Relaxed surfaces of Pd5TlS (P4/mmm)

Miller indices refer to the conventional cell with roughly a = 4.0 Å, c = 6.9 Å. A slab's termination, or an adsorbate's site, needn't be the most stable one. Unless it was free, the lattice is the bulk crystal's, which may come from another functional.

A (001) slab (20 Pd, 4 S and 4 Tl atoms), relaxed in r2SCAN:
28
Lattice="5.67 0 0 0 5.67 0 0 0 28.4521" pbc="T T F"
S 0 0 7.56
Pd 1.448 1.448 8.664
Pd 4.222 1.448 8.664
Pd 1.448 4.222 8.664
Pd 4.222 4.222 8.664
Tl 2.835 0 10.668
Tl 0 2.835 10.668
Pd 2.835 2.835 10.725
Pd 0 0 10.804
Pd 1.411 1.411 12.81
Pd 4.259 1.411 12.81
Pd 1.411 4.259 12.81
Pd 4.259 4.259 12.81
S 2.835 2.835 14.17
S 0 0 14.282
Pd 1.424 1.424 15.642
Pd 4.246 1.424 15.642
Pd 1.424 4.246 15.642
Pd 4.246 4.246 15.642
Pd 2.835 2.835 17.648
Pd 0 0 17.727
Tl 2.835 0 17.785
Tl 0 2.835 17.785
Pd 1.387 1.387 19.789
Pd 4.283 1.387 19.789
Pd 1.387 4.283 19.789
Pd 4.283 4.283 19.789
S 2.835 2.835 20.892

A (001) slab (10 Pd, 2 S and 2 Tl atoms), relaxed in r2SCAN with the first 5 atoms held:
14
Lattice="4.0093 0 0 0 4.0093 0 0 0 27.0186" pbc="T T F"
Pd 2.005 0 12.793
Pd 0 2.005 12.793
S 0 0 14.226
Pd 2.005 0 15.66
Pd 0 2.005 15.66
S 0 0 7.383
Pd 2.005 0 8.622
Pd 0 2.005 8.622
Pd 0 0 10.718
Tl 2.005 2.005 10.71
Pd 0 0 17.687
Tl 2.005 2.005 17.773
Pd 2.005 0 19.708
Pd 0 2.005 19.708

A (111) slab (40 Pd, 8 S and 8 Tl atoms), relaxed in r2SCAN:
56
Lattice="5.67 0 0 0 15.1529 0 0 0 24.9163" pbc="T T F"
S 0 3.293 7.334
Pd 1.361 1.534 8.208
Pd 4.309 1.534 8.208
Tl 2.835 6.642 8.342
Tl 0 14.231 8.291
Pd 1.477 9.08 8.364
Pd 4.193 9.08 8.364
Pd 0 6.695 8.633
Pd 2.835 14.349 8.644
Pd 1.419 4.282 8.956
Pd 4.251 4.282 8.956
Pd 1.465 11.959 9
Pd 4.205 11.959 9
S 0 10.276 9.599
S 2.835 2.465 9.744
Pd 1.422 0.375 10.736
Pd 4.248 0.375 10.736
Pd 1.413 7.883 10.78
Pd 4.257 7.883 10.78
Tl 0 5.482 11.152
Pd 2.835 5.477 11.153
Pd 0 13.123 11.191
Tl 2.835 13.085 11.198
Pd 1.418 3.057 11.588
Pd 4.252 3.057 11.588
Pd 1.416 10.603 11.563
Pd 4.254 10.603 11.563
S 2.835 8.735 12.439
S 0 1.113 12.477
Pd 1.417 6.791 13.328
Pd 4.253 6.791 13.328
Pd 1.419 14.399 13.353
Pd 4.251 14.399 13.353
Tl 0 11.917 13.718
Pd 2.835 11.879 13.725
Pd 0 4.371 13.763
Tl 2.835 4.366 13.764
Pd 1.422 1.966 14.136
Pd 4.248 1.966 14.136
Pd 1.413 9.474 14.18
Pd 4.257 9.474 14.18
S 0 7.383 15.172
S 2.835 14.726 15.317
Pd 1.37 13.043 15.917
Pd 4.3 13.043 15.917
Pd 1.416 5.567 15.96
Pd 4.254 5.567 15.96
Pd 2.835 3.154 16.283
Pd 0 10.652 16.272
Pd 1.358 0.769 16.552
Pd 4.312 0.769 16.552
Tl 0 3.207 16.574
Tl 2.835 10.771 16.625
Pd 1.474 8.315 16.709
Pd 4.196 8.315 16.709
S 2.835 6.556 17.582

A (112) slab (25 Pd, 5 S and 5 Tl atoms), relaxed in r2SCAN:
35
Lattice="5.67 0 0 0 9.0286 0 0 0 23.6306" pbc="T T F"
Tl 2.835 5.492 7.18
Pd 1.436 3.032 7.324
Pd 4.234 3.032 7.324
S 2.835 0.997 7.374
Pd 0 5.491 7.507
Pd 1.456 7.959 7.716
Pd 4.214 7.959 7.716
Pd 1.424 1.182 9.402
Pd 4.246 1.182 9.402
Tl 0 3.687 9.63
S 0 8.232 9.575
Pd 2.835 3.715 9.674
Pd 1.428 6.187 9.845
Pd 4.242 6.187 9.845
Pd 1.409 8.427 11.594
Pd 4.261 8.427 11.594
Pd 0 1.907 11.815
Tl 2.835 1.907 11.815
S 2.835 6.421 11.815
Pd 1.409 4.415 12.037
Pd 4.261 4.415 12.037
Pd 1.428 6.655 13.785
Pd 4.242 6.655 13.785
Tl 0 0.126 14.001
Pd 2.835 0.099 13.956
S 0 4.611 14.056
Pd 1.424 2.632 14.229
Pd 4.246 2.632 14.229
Pd 1.456 4.883 15.914
Pd 4.214 4.883 15.914
Pd 0 7.351 16.123
Pd 1.436 0.781 16.307
Pd 4.234 0.781 16.307
S 2.835 2.817 16.256
Tl 2.835 7.35 16.451
